Relaxed structures from a DFT study of a vacancy of Se beside a vacancy of Se across the layer in free-standing monolayer 1T-ZrSe2

They can include metastable forms and reference structures, such as a clean host or a free molecule. Learned potentials proposed many of the starting structures, and made any amorphous part.

A slab (Se70Zr36, charge +2, net moment 2 μB), relaxed in r2SCAN+rVV10:
106
Lattice="22.7573 0 0 -11.3786 19.7084 0 0 0 19" pbc="T T F"
Se -0.006 10.938 7.846
Se -1.916 14.22 7.844
Se 1.901 14.228 7.825
Se 0 17.544 7.843
Se 3.793 17.529 7.837
Se 13.269 1.146 7.908
Se 17.062 1.137 7.896
Se 9.495 1.154 7.905
Se 3.926 4.504 7.897
Se 18.83 4.46 7.857
Se -1.925 7.641 7.911
Se 1.921 7.666 7.914
Se 5.777 7.691 7.927
Se -3.835 10.926 7.911
Se 3.827 10.94 7.877
Se 7.636 10.917 7.927
Se 9.5 14.14 7.91
Se -5.73 14.194 7.9
Se 5.71 14.203 7.87
Se 11.334 17.335 7.859
Se -3.801 17.528 7.873
Se 7.587 17.493 7.891
Se 5.651 1.093 7.996
Se 7.602 4.399 7.992
Se 11.375 4.408 7.991
Se 15.15 4.411 7.99
Se 9.511 7.659 8.012
Se 13.273 7.666 8.024
Se 17.034 7.667 7.993
Se 11.398 10.926 8.006
Se 15.148 10.939 7.988
Se 13.268 14.212 7.976
Se -7.595 17.565 7.987
Se 21.037 1.119 8.074
Se 0.088 4.193 8.115
Zr 20.56 3.453 9.336
Zr -1.891 9.9 9.432
Zr 1.91 9.912 9.421
Zr -3.764 13.116 9.445
Zr 0.016 13.15 9.395
Zr 3.787 13.141 9.421
Zr -5.621 16.315 9.421
Zr -1.864 16.404 9.39
Zr 1.893 16.403 9.391
Zr 5.643 16.382 9.407
Zr -3.66 19.705 9.429
Zr 0.035 19.695 9.445
Zr 3.752 19.68 9.424
Zr 7.463 19.671 9.427
Zr 2.188 3.776 9.528
Zr -0.026 6.686 9.454
Zr 3.922 6.79 9.513
Zr 5.725 9.916 9.504
Zr 7.55 13.078 9.496
Zr 9.354 16.204 9.487
Zr 13.302 16.307 9.546
Zr 11.087 19.218 9.472
Zr 5.813 3.323 9.573
Zr 9.523 3.314 9.576
Zr 13.24 3.299 9.554
Zr 16.936 3.289 9.57
Zr 7.633 6.612 9.594
Zr 11.383 6.591 9.609
Zr 15.139 6.59 9.609
Zr 18.897 6.679 9.578
Zr 13.26 9.844 9.605
Zr 9.489 9.853 9.579
Zr 17.04 9.878 9.555
Zr 11.365 13.082 9.58
Zr 15.167 13.094 9.568
Zr -7.284 19.541 9.664
Se 3.617 2.167 10.926
Se -9.57 18.801 10.884
Se 19.004 2.193 11.004
Se -1.887 5.429 11.013
Se 0.007 8.782 11.024
Se -1.872 12.055 11.012
Se 1.878 12.068 10.994
Se -3.758 15.327 11.007
Se 0.003 15.328 10.975
Se 3.765 15.335 10.988
Se -1.874 18.583 11.01
Se 1.9 18.586 11.008
Se 5.674 18.595 11.008
Se 7.593 2.148 11.104
Se 11.385 2.14 11.092
Se 15.159 2.131 11.094
Se 5.688 5.501 11.109
Se 17.077 5.466 11.126
Se 1.941 5.659 11.141
Se -3.752 8.8 11.099
Se 7.566 8.791 11.131
Se 3.776 8.854 11.09
Se -5.646 12.068 11.088
Se 5.64 12.077 11.073
Se 9.448 12.054 11.123
Se 7.499 15.303 11.074
Se 11.355 15.328 11.086
Se -7.556 15.353 11.088
Se -5.554 18.534 11.142
Se 9.35 18.491 11.103
Se 9.483 5.465 11.163
Se 13.276 5.45 11.156
Se 11.375 8.766 11.175
Se 15.192 8.774 11.155
Se 13.282 12.056 11.153

A slab (Se70Zr36, charge +2), relaxed in r2SCAN+rVV10:
106
Lattice="22.7573 0 0 -11.3786 19.7084 0 0 0 19" pbc="T T F"
Se -0.003 10.942 7.844
Se -1.914 14.22 7.843
Se 1.905 14.228 7.826
Se 0.003 17.541 7.843
Se 3.796 17.524 7.842
Se 13.274 1.141 7.907
Se 17.066 1.131 7.902
Se 9.496 1.15 7.907
Se 3.933 4.505 7.881
Se 18.831 4.457 7.855
Se -1.927 7.646 7.906
Se 1.929 7.668 7.898
Se 5.783 7.692 7.921
Se -3.832 10.926 7.908
Se 3.834 10.941 7.87
Se 7.64 10.917 7.929
Se 9.504 14.138 7.917
Se -5.729 14.194 7.906
Se 5.716 14.201 7.869
Se 11.339 17.333 7.871
Se -3.802 17.525 7.875
Se 7.596 17.488 7.892
Se 5.646 1.088 7.995
Se 7.604 4.395 7.986
Se 11.38 4.404 7.993
Se 15.157 4.407 7.989
Se 9.516 7.657 8.006
Se 13.278 7.663 8.026
Se 17.038 7.663 7.99
Se 11.402 10.923 8.005
Se 15.152 10.936 7.992
Se 13.271 14.211 7.982
Se -7.6 17.562 7.992
Se 21.051 1.111 8.079
Se 0.087 4.202 8.091
Zr 20.569 3.451 9.327
Zr 7.71 -0.001 9.427
Zr -0.019 6.693 9.433
Zr -1.889 9.904 9.427
Zr 1.913 9.918 9.414
Zr -3.766 13.117 9.445
Zr 3.786 13.143 9.42
Zr 0.015 13.153 9.395
Zr -5.626 16.317 9.425
Zr -1.868 16.407 9.391
Zr 1.891 16.403 9.394
Zr 5.642 16.377 9.411
Zr 0.032 19.696 9.445
Zr 3.753 19.677 9.424
Zr 7.467 19.662 9.426
Zr 2.185 3.78 9.503
Zr 3.921 6.791 9.502
Zr 5.725 9.916 9.5
Zr 7.55 13.077 9.498
Zr 9.354 16.203 9.495
Zr 11.092 19.213 9.488
Zr 5.809 3.331 9.569
Zr 9.523 3.316 9.575
Zr 13.243 3.297 9.556
Zr 16.944 3.286 9.572
Zr 7.634 6.616 9.588
Zr 11.385 6.59 9.607
Zr 15.143 6.586 9.61
Zr -3.856 6.675 9.574
Zr 13.261 9.84 9.606
Zr 9.489 9.851 9.579
Zr 17.042 9.875 9.556
Zr 11.363 13.075 9.584
Zr 15.165 13.089 9.573
Zr 13.295 16.3 9.562
Zr -7.295 19.542 9.667
Se 3.604 2.175 10.915
Se -9.569 18.793 10.903
Se 19.01 2.196 11.001
Se -1.881 5.429 11.003
Se 0.005 8.78 11.016
Se -1.877 12.056 11.009
Se 1.874 12.069 10.995
Se -3.764 15.33 11.01
Se -0.002 15.33 10.975
Se 3.76 15.336 10.993
Se -1.883 18.587 11.011
Se 1.896 18.59 11.008
Se 5.674 18.599 11.012
Se 11.379 2.144 11.093
Se 15.159 2.134 11.092
Se 7.587 2.153 11.095
Se 5.678 5.505 11.104
Se 17.078 5.467 11.125
Se 1.937 5.658 11.123
Se -3.752 8.798 11.093
Se 7.559 8.792 11.13
Se 3.771 8.855 11.08
Se -5.65 12.067 11.092
Se 5.636 12.076 11.071
Se 9.442 12.053 11.128
Se -7.556 15.348 11.092
Se 7.493 15.302 11.076
Se 11.347 15.326 11.098
Se -5.559 18.537 11.142
Se 9.346 18.489 11.113
Se 9.478 5.469 11.158
Se 13.273 5.452 11.158
Se 11.37 8.765 11.174
Se 15.19 8.773 11.158
Se 13.278 12.052 11.156

A slab (Se70Zr36), relaxed in r2SCAN+rVV10:
106
Lattice="22.7573 0 0 -11.3786 19.7084 0 0 0 19" pbc="T T F"
Se 18.835 4.455 7.843
Se 1.902 14.231 7.849
Se 9.498 1.141 7.898
Se 13.272 1.133 7.91
Se 17.069 1.123 7.9
Se 3.933 4.51 7.866
Se -1.92 7.651 7.9
Se 1.918 7.683 7.91
Se 5.773 7.7 7.902
Se -3.827 10.934 7.911
Se -0.002 10.947 7.859
Se 7.63 10.925 7.91
Se 3.823 10.951 7.886
Se 9.494 14.146 7.903
Se -5.72 14.198 7.898
Se -1.909 14.223 7.867
Se 5.704 14.209 7.886
Se 11.337 17.335 7.868
Se -3.792 17.519 7.888
Se 0.004 17.536 7.867
Se 3.794 17.523 7.859
Se 7.581 17.492 7.909
Se 5.652 1.08 7.99
Se 7.605 4.398 7.963
Se 11.379 4.398 7.959
Se 15.152 4.404 7.97
Se 9.509 7.66 7.976
Se 13.277 7.664 7.985
Se 17.039 7.671 7.97
Se 11.397 10.93 7.976
Se 15.157 10.941 7.959
Se 13.27 14.21 7.964
Se -7.59 17.56 7.99
Se 21.046 1.111 8.098
Se 0.08 4.213 8.098
Zr 20.561 3.458 9.331
Zr 7.721 0.001 9.441
Zr -1.891 9.904 9.443
Zr 1.913 9.916 9.438
Zr 3.79 13.142 9.448
Zr 0.017 13.152 9.426
Zr -5.621 16.308 9.441
Zr -1.863 16.405 9.42
Zr 1.895 16.404 9.426
Zr 5.644 16.381 9.438
Zr 3.753 19.68 9.443
Zr 5.812 3.327 9.544
Zr 13.239 3.299 9.539
Zr 2.189 3.791 9.5
Zr -0.025 6.696 9.455
Zr 3.922 6.793 9.499
Zr 5.725 9.916 9.499
Zr 17.039 9.88 9.539
Zr -3.763 13.115 9.459
Zr 7.551 13.079 9.499
Zr 9.354 16.202 9.5
Zr 13.301 16.299 9.545
Zr 11.087 19.204 9.502
Zr 0.037 19.696 9.459
Zr 7.464 19.668 9.455
Zr 9.523 3.315 9.555
Zr 16.933 3.286 9.559
Zr 7.631 6.614 9.561
Zr 11.381 6.591 9.572
Zr 15.139 6.589 9.578
Zr -3.86 6.687 9.559
Zr 13.259 9.843 9.572
Zr 9.486 9.853 9.55
Zr 11.363 13.079 9.561
Zr 15.167 13.09 9.555
Zr -7.285 19.536 9.67
Se 3.61 2.175 10.903
Se -9.561 18.782 10.904
Se 19.002 2.206 11.01
Se -1.891 5.435 11.01
Se 0.007 8.785 11.036
Se -1.881 12.054 11.039
Se 1.879 12.066 11.022
Se -3.762 15.324 11.029
Se -0.001 15.33 11.013
Se 3.766 15.335 11.022
Se -1.876 18.591 11.029
Se 1.897 18.596 11.039
Se 5.671 18.596 11.036
Se 15.155 2.145 11.101
Se 7.586 2.163 11.099
Se 11.383 2.153 11.088
Se 5.695 5.503 11.09
Se 9.482 5.472 11.139
Se 13.271 5.458 11.131
Se 17.068 5.475 11.112
Se 1.94 5.661 11.133
Se -3.762 8.797 11.101
Se 3.782 8.849 11.096
Se 7.572 8.786 11.112
Se 11.374 8.763 11.149
Se 15.184 8.772 11.131
Se 9.453 12.044 11.112
Se 13.278 12.047 11.139
Se -5.655 12.06 11.088
Se 5.646 12.07 11.088
Se -7.561 15.343 11.1
Se 7.503 15.295 11.096
Se 11.358 15.311 11.09
Se 9.343 18.484 11.134
Se -5.558 18.539 11.157

A slab (Se70Zr36, charge +1, net moment 3 μB), relaxed in r2SCAN+rVV10:
106
Lattice="22.7573 0 0 -11.3786 19.7084 0 0 0 19" pbc="T T F"
Se 18.818 4.468 7.789
Se 1.908 14.23 7.845
Se 3.802 17.529 7.849
Se 9.483 1.131 7.929
Se 13.266 1.135 7.909
Se 17.056 1.133 7.867
Se 3.845 4.381 7.927
Se 1.925 7.648 7.884
Se -1.931 7.662 7.869
Se 5.732 7.655 7.936
Se -3.828 10.942 7.912
Se -0.001 10.941 7.851
Se 3.826 10.936 7.885
Se 7.619 10.934 7.936
Se -5.718 14.221 7.932
Se -1.905 14.225 7.874
Se 5.72 14.216 7.883
Se 9.516 14.208 7.938
Se -3.795 17.523 7.923
Se 0.006 17.535 7.874
Se 7.618 17.507 7.883
Se 11.407 17.479 7.93
Se 5.638 1.062 8.049
Se 20.997 1.118 7.972
Se 0.052 4.255 7.975
Se 7.572 4.377 8.007
Se 11.36 4.403 7.974
Se 15.136 4.416 7.95
Se 9.482 7.663 8.003
Se 13.256 7.68 7.995
Se 17.022 7.683 7.95
Se 11.383 10.957 8.005
Se 15.145 10.96 7.976
Se 13.274 14.255 8.01
Se -7.581 17.584 8.052
Zr 20.589 3.444 9.23
Zr 18.899 0.007 9.391
Zr -0.036 6.627 9.395
Zr -1.888 9.881 9.43
Zr 1.898 9.879 9.414
Zr 0.019 13.144 9.421
Zr 3.792 13.143 9.428
Zr -1.859 16.406 9.434
Zr 1.904 16.409 9.42
Zr 5.671 16.415 9.412
Zr 3.776 19.693 9.427
Zr 13.236 3.301 9.53
Zr 16.949 3.297 9.512
Zr 2.054 3.556 9.499
Zr 3.863 6.69 9.499
Zr 18.897 6.672 9.513
Zr 5.709 9.888 9.5
Zr 17.039 9.885 9.531
Zr -3.759 13.114 9.47
Zr 7.568 13.108 9.499
Zr -5.618 16.327 9.488
Zr 9.415 16.308 9.5
Zr 11.224 19.443 9.5
Zr -3.67 19.701 9.487
Zr 0.042 19.699 9.469
Zr 5.757 3.282 9.603
Zr 9.501 3.305 9.569
Zr 7.607 6.583 9.585
Zr 11.373 6.589 9.578
Zr 15.137 6.592 9.565
Zr 9.486 9.855 9.571
Zr 13.259 9.853 9.58
Zr 11.38 13.119 9.587
Zr 15.167 13.117 9.572
Zr -9.443 16.371 9.608
Zr -7.311 19.553 9.77
Se 19.019 2.227 10.949
Se 3.661 2.173 11.025
Se -1.899 5.413 10.95
Se 0.005 8.745 10.992
Se -1.866 12.039 11.025
Se 1.896 12.043 10.996
Se -3.743 15.316 11.049
Se 0.024 15.32 11.004
Se 3.797 15.336 10.994
Se -1.857 18.583 11.049
Se 1.92 18.596 11.023
Se 5.707 18.623 10.99
Se -9.531 18.745 11.026
Se 7.601 2.159 11.13
Se 11.391 2.156 11.087
Se 15.174 2.158 11.068
Se 1.872 5.519 11.071
Se 5.662 5.491 11.115
Se 9.476 5.469 11.148
Se 13.272 5.463 11.125
Se 17.073 5.475 11.076
Se -3.762 8.778 11.07
Se 3.764 8.791 11.063
Se 7.558 8.782 11.114
Se 15.183 8.773 11.125
Se -5.65 12.056 11.09
Se 5.659 12.065 11.062
Se 9.451 12.062 11.116
Se 13.279 12.057 11.15
Se -7.547 15.337 11.132
Se 7.546 15.345 11.062
Se 11.352 15.351 11.116
Se 9.432 18.618 11.07
Se 11.37 8.767 11.154
Se -5.539 18.531 11.211

A slab (Se70Zr36, charge +1, net moment 1 μB), relaxed in r2SCAN+rVV10:
106
Lattice="22.7573 0 0 -11.3786 19.7084 0 0 0 19" pbc="T T F"
Se 18.82 4.464 7.789
Se -0.001 10.938 7.848
Se 1.908 14.227 7.843
Se 3.802 17.525 7.847
Se 9.482 1.129 7.931
Se 13.266 1.13 7.909
Se 17.055 1.13 7.866
Se 3.849 4.375 7.928
Se 15.136 4.411 7.949
Se 1.927 7.645 7.883
Se -1.932 7.658 7.868
Se 5.732 7.651 7.936
Se 17.024 7.679 7.95
Se -3.828 10.94 7.91
Se 3.826 10.933 7.883
Se 7.619 10.931 7.937
Se -5.718 14.217 7.931
Se -1.906 14.223 7.875
Se 5.72 14.213 7.883
Se 9.515 14.205 7.937
Se -3.795 17.52 7.924
Se 0.005 17.532 7.874
Se 7.618 17.501 7.883
Se 11.41 17.473 7.928
Se 20.995 1.109 7.971
Se 0.056 4.254 7.973
Se 7.57 4.372 8.009
Se 11.36 4.4 7.975
Se 9.483 7.659 8.004
Se 13.255 7.677 7.994
Se 11.384 10.952 8.004
Se 15.145 10.956 7.976
Se 13.274 14.252 8.009
Se 5.635 1.059 8.055
Se -7.581 17.585 8.054
Zr 20.592 3.44 9.227
Zr 18.896 0.002 9.387
Zr -0.035 6.627 9.389
Zr -1.888 9.88 9.429
Zr 1.898 9.879 9.413
Zr 0.018 13.142 9.418
Zr 3.792 13.14 9.427
Zr -1.861 16.403 9.437
Zr 1.902 16.405 9.418
Zr 5.668 16.411 9.413
Zr 3.774 19.687 9.427
Zr 13.238 3.297 9.53
Zr 16.949 3.293 9.512
Zr 2.057 3.555 9.501
Zr 3.862 6.688 9.498
Zr 18.897 6.667 9.515
Zr 5.71 9.886 9.499
Zr 17.039 9.881 9.531
Zr -3.761 13.111 9.469
Zr 7.568 13.105 9.5
Zr -5.62 16.324 9.486
Zr 9.415 16.304 9.5
Zr 11.223 19.436 9.501
Zr -3.671 19.699 9.487
Zr 0.041 19.695 9.468
Zr 5.761 3.282 9.612
Zr 9.505 3.304 9.57
Zr 7.609 6.581 9.585
Zr 11.375 6.586 9.581
Zr 15.138 6.589 9.562
Zr 13.26 9.849 9.582
Zr 9.487 9.852 9.571
Zr 11.38 13.113 9.586
Zr 15.166 13.111 9.571
Zr -9.445 16.364 9.611
Zr -7.314 19.552 9.774
Se 19.021 2.224 10.946
Se -1.898 5.407 10.947
Se 3.663 2.175 11.031
Se 0.004 8.74 10.99
Se -1.867 12.036 11.024
Se 1.895 12.039 10.995
Se 0.023 15.316 11.005
Se 3.796 15.333 10.994
Se -1.858 18.581 11.05
Se 1.918 18.592 11.023
Se 5.708 18.62 10.989
Se -9.535 18.737 11.029
Se 7.603 2.154 11.133
Se 11.391 2.153 11.089
Se 15.174 2.154 11.068
Se 1.869 5.52 11.072
Se 5.661 5.491 11.115
Se 13.273 5.459 11.125
Se 17.073 5.471 11.076
Se -3.761 8.775 11.069
Se 3.763 8.787 11.062
Se 7.558 8.779 11.115
Se 15.184 8.768 11.125
Se -5.651 12.052 11.09
Se 5.659 12.061 11.062
Se 9.452 12.059 11.116
Se -7.547 15.334 11.132
Se -3.745 15.312 11.05
Se 7.546 15.341 11.062
Se 11.351 15.347 11.116
Se 9.428 18.616 11.072
Se 9.476 5.467 11.151
Se 11.369 8.765 11.156
Se 13.279 12.054 11.151
Se -5.541 18.528 11.211

A slab (Se70Zr36, charge +2, net moment 2 μB), relaxed in HSE06:
106
Lattice="22.7534 0 0 -11.3767 19.705 0 0 0 19" pbc="T T F"
Se -1.919 14.219 7.848
Se 1.901 14.227 7.832
Se -0.002 17.54 7.847
Se 3.791 17.524 7.848
Se 13.267 1.144 7.912
Se 17.061 1.132 7.907
Se 9.494 1.153 7.905
Se 3.938 4.522 7.885
Se 18.822 4.46 7.862
Se -1.924 7.642 7.916
Se 1.921 7.675 7.917
Se 5.785 7.696 7.916
Se -3.835 10.926 7.915
Se -0.007 10.939 7.853
Se 3.823 10.947 7.882
Se 7.639 10.914 7.917
Se 9.499 14.129 7.91
Se -5.73 14.192 7.905
Se 5.702 14.202 7.878
Se 11.321 17.312 7.865
Se -3.803 17.524 7.877
Se 7.581 17.484 7.905
Se 5.651 1.09 7.996
Se 7.603 4.397 7.984
Se 11.375 4.406 7.991
Se 15.148 4.408 7.995
Se 9.514 7.656 8.004
Se 13.274 7.663 8.026
Se 17.032 7.667 7.997
Se 11.4 10.923 8.002
Se 15.146 10.937 7.991
Se 13.267 14.209 7.978
Se -7.594 17.558 7.995
Se 21.043 1.113 8.102
Se 0.09 4.192 8.129
Zr 20.547 3.458 9.342
Zr 7.722 -0.002 9.425
Zr -1.888 9.902 9.431
Zr 1.92 9.917 9.429
Zr -3.762 13.112 9.445
Zr 0.02 13.149 9.394
Zr 3.794 13.136 9.435
Zr -5.62 16.306 9.424
Zr -1.862 16.401 9.388
Zr 1.894 16.396 9.392
Zr 5.643 16.367 9.422
Zr 0.037 19.69 9.442
Zr 3.75 19.672 9.426
Zr 7.457 19.656 9.44
Zr 2.206 3.808 9.517
Zr -0.019 6.696 9.456
Zr 3.934 6.813 9.506
Zr 5.73 9.925 9.501
Zr 7.544 13.066 9.498
Zr 9.338 16.176 9.498
Zr 11.067 19.179 9.483
Zr 5.817 3.334 9.561
Zr 9.523 3.317 9.571
Zr 13.236 3.299 9.554
Zr 16.928 3.285 9.576
Zr 7.63 6.622 9.579
Zr 11.379 6.593 9.607
Zr 15.135 6.588 9.612
Zr 18.892 6.683 9.578
Zr 13.253 9.84 9.607
Zr 9.48 9.854 9.564
Zr 17.034 9.877 9.556
Zr 11.353 13.073 9.573
Zr 15.16 13.086 9.569
Zr 13.292 16.292 9.55
Zr -7.275 19.532 9.659
Se 3.608 2.17 10.9
Se -9.571 18.797 10.873
Se 18.997 2.195 11.004
Se -1.887 5.432 11.009
Se 0.005 8.781 11.024
Se -1.873 12.053 11.009
Se 1.873 12.067 10.998
Se -3.759 15.323 11.004
Se -0.001 15.326 10.973
Se 3.759 15.334 10.996
Se -1.875 18.581 11.004
Se 1.898 18.584 11.007
Se 5.671 18.593 11.016
Se 11.383 2.14 11.085
Se 15.154 2.131 11.094
Se 7.59 2.152 11.093
Se 5.693 5.505 11.097
Se 17.075 5.465 11.124
Se 1.952 5.675 11.136
Se -3.751 8.798 11.096
Se 7.571 8.788 11.122
Se 3.775 8.86 11.092
Se 9.45 12.042 11.119
Se 13.28 12.049 11.149
Se -5.646 12.063 11.086
Se 5.633 12.075 11.082
Se -7.556 15.346 11.087
Se 7.487 15.293 11.086
Se 11.352 15.313 11.088
Se -5.55 18.531 11.138
Se 9.336 18.467 11.116
Se 13.274 5.448 11.152
Se 9.483 5.464 11.151
Se 11.372 8.762 11.168
Se 15.191 8.77 11.152

A slab (Se70Zr36, charge +1, net moment 3 μB), relaxed in HSE06:
106
Lattice="22.7534 0 0 -11.3767 19.705 0 0 0 19" pbc="T T F"
Se 18.812 4.464 7.8
Se 9.481 1.127 7.93
Se 13.262 1.13 7.915
Se 17.049 1.128 7.875
Se 3.85 4.384 7.928
Se 1.923 7.648 7.889
Se -1.933 7.658 7.877
Se 5.732 7.654 7.935
Se -3.829 10.937 7.917
Se -0.002 10.936 7.859
Se 3.822 10.934 7.89
Se 7.616 10.928 7.933
Se -5.717 14.213 7.932
Se -1.905 14.218 7.88
Se 1.906 14.224 7.852
Se 5.714 14.21 7.889
Se 9.51 14.198 7.936
Se -3.794 17.515 7.925
Se 0.006 17.527 7.88
Se 3.799 17.521 7.858
Se 7.611 17.497 7.889
Se 11.398 17.461 7.928
Se 5.64 1.06 8.049
Se 20.993 1.117 7.989
Se 0.049 4.247 7.991
Se 7.567 4.372 8.007
Se 11.356 4.398 7.974
Se 15.131 4.411 7.956
Se 9.479 7.657 7.999
Se 13.252 7.674 7.996
Se 17.017 7.679 7.956
Se 11.38 10.95 8
Se 15.141 10.954 7.976
Se 13.27 14.248 8.007
Se -7.579 17.573 8.05
Zr 20.577 3.445 9.244
Zr -0.031 6.626 9.398
Zr -1.886 9.876 9.434
Zr 1.902 9.876 9.422
Zr 0.022 13.137 9.424
Zr 3.794 13.134 9.436
Zr -1.859 16.398 9.434
Zr 1.906 16.4 9.424
Zr 5.67 16.402 9.422
Zr 3.776 19.682 9.433
Zr 7.516 19.701 9.395
Zr 13.23 3.297 9.529
Zr 16.94 3.292 9.518
Zr 2.063 3.569 9.5
Zr 3.866 6.696 9.499
Zr 18.891 6.671 9.517
Zr 5.709 9.888 9.499
Zr 17.031 9.882 9.532
Zr -3.759 13.106 9.47
Zr 7.563 13.099 9.499
Zr -5.619 16.317 9.484
Zr 9.405 16.291 9.502
Zr 11.209 19.417 9.5
Zr -3.668 19.695 9.482
Zr 0.042 19.69 9.468
Zr 5.756 3.286 9.607
Zr 9.496 3.305 9.565
Zr 7.601 6.585 9.578
Zr 11.366 6.588 9.575
Zr 15.131 6.589 9.565
Zr 13.25 9.85 9.576
Zr 9.478 9.853 9.563
Zr 11.37 13.111 9.577
Zr 15.158 13.111 9.566
Zr 13.303 16.361 9.605
Zr -7.305 19.543 9.756
Se 3.656 2.166 11.014
Se 19.008 2.222 10.951
Se -1.903 5.414 10.952
Se 0.002 8.74 10.994
Se -1.869 12.033 11.025
Se 1.892 12.037 11
Se -3.745 15.309 11.045
Se 0.02 15.313 11.003
Se 3.793 15.33 11
Se -1.859 18.577 11.043
Se 1.916 18.589 11.024
Se 5.704 18.615 10.992
Se -9.53 18.74 11.011
Se 7.601 2.155 11.125
Se 11.386 2.152 11.083
Se 15.167 2.155 11.069
Se 1.874 5.525 11.073
Se 5.662 5.492 11.112
Se 9.473 5.466 11.14
Se 13.266 5.459 11.119
Se 17.065 5.472 11.075
Se -3.764 8.774 11.069
Se 3.762 8.79 11.064
Se 7.558 8.778 11.109
Se 11.365 8.763 11.147
Se 15.176 8.769 11.12
Se -5.653 12.051 11.084
Se 5.656 12.059 11.066
Se 9.449 12.054 11.11
Se 13.274 12.051 11.141
Se -7.548 15.329 11.125
Se 7.54 15.334 11.065
Se 11.348 15.339 11.112
Se 9.422 18.603 11.073
Se -5.54 18.524 11.2

A slab (Se70Zr36, charge -1, net moment 1 μB), relaxed in r2SCAN+rVV10:
106
Lattice="22.7573 0 0 -11.3786 19.7084 0 0 0 19" pbc="T T F"
Se 18.821 4.461 7.774
Se 9.48 1.12 7.929
Se 13.262 1.124 7.908
Se 17.052 1.12 7.857
Se 3.849 4.377 7.92
Se 15.132 4.408 7.931
Se -1.927 7.662 7.856
Se 1.922 7.651 7.882
Se 5.728 7.653 7.925
Se 17.021 7.682 7.932
Se -3.827 10.944 7.908
Se -0.002 10.941 7.852
Se 3.821 10.936 7.885
Se 7.614 10.932 7.924
Se -5.714 14.221 7.93
Se -1.905 14.224 7.887
Se 1.905 14.227 7.851
Se 5.713 14.214 7.887
Se 9.509 14.205 7.928
Se -3.792 17.516 7.936
Se 0.003 17.528 7.885
Se 3.798 17.521 7.853
Se 7.609 17.499 7.883
Se 11.406 17.474 7.929
Se 20.99 1.108 7.972
Se 0.05 4.255 7.97
Se 7.57 4.372 7.999
Se 11.357 4.394 7.958
Se 9.478 7.659 7.987
Se 13.252 7.676 7.972
Se 11.38 10.955 7.987
Se 15.146 10.96 7.958
Se 13.273 14.25 8.002
Se 5.641 1.055 8.053
Se -7.579 17.578 8.054
Zr 20.585 3.439 9.228
Zr 18.89 -0.001 9.399
Zr -0.038 6.629 9.395
Zr -1.894 9.881 9.433
Zr 1.897 9.88 9.422
Zr 0.016 13.141 9.434
Zr 3.789 13.14 9.438
Zr 1.902 16.406 9.434
Zr 5.667 16.408 9.424
Zr 3.771 19.689 9.433
Zr 13.236 3.296 9.52
Zr 16.944 3.292 9.497
Zr 2.058 3.557 9.493
Zr 15.134 6.59 9.543
Zr 3.863 6.69 9.496
Zr 18.895 6.67 9.496
Zr 5.709 9.888 9.498
Zr 17.036 9.881 9.521
Zr -3.764 13.111 9.48
Zr 7.565 13.104 9.499
Zr -5.621 16.32 9.503
Zr 9.411 16.301 9.502
Zr -1.86 16.402 9.456
Zr 11.218 19.435 9.506
Zr -3.67 19.698 9.503
Zr 0.039 19.694 9.479
Zr 5.762 3.282 9.6
Zr 9.505 3.3 9.565
Zr 7.609 6.583 9.574
Zr 11.373 6.585 9.564
Zr 9.486 9.852 9.559
Zr 13.258 9.851 9.565
Zr 11.377 13.113 9.576
Zr 15.166 13.111 9.568
Zr -9.447 16.361 9.605
Zr -7.314 19.549 9.773
Se 19.012 2.225 10.948
Se -1.905 5.411 10.945
Se 3.663 2.174 11.027
Se 0.002 8.74 10.997
Se -1.872 12.031 11.041
Se 1.894 12.036 11.01
Se 0.022 15.314 11.027
Se 3.796 15.331 11.011
Se 1.918 18.595 11.041
Se 5.703 18.618 11
Se -9.533 18.735 11.031
Se 7.6 2.164 11.142
Se 11.392 2.158 11.091
Se 15.172 2.162 11.07
Se 1.869 5.517 11.07
Se 5.666 5.491 11.112
Se 9.476 5.47 11.145
Se 13.271 5.463 11.112
Se 17.066 5.474 11.064
Se -3.769 8.77 11.07
Se 3.765 8.785 11.07
Se 7.561 8.778 11.111
Se 11.369 8.764 11.147
Se 15.178 8.766 11.114
Se -5.657 12.046 11.092
Se 13.274 12.05 11.147
Se 5.66 12.059 11.073
Se 9.453 12.054 11.112
Se -7.556 15.328 11.144
Se -3.748 15.308 11.069
Se 7.546 15.336 11.073
Se 11.35 15.339 11.119
Se -1.857 18.582 11.067
Se 9.426 18.613 11.078
Se -5.546 18.531 11.226
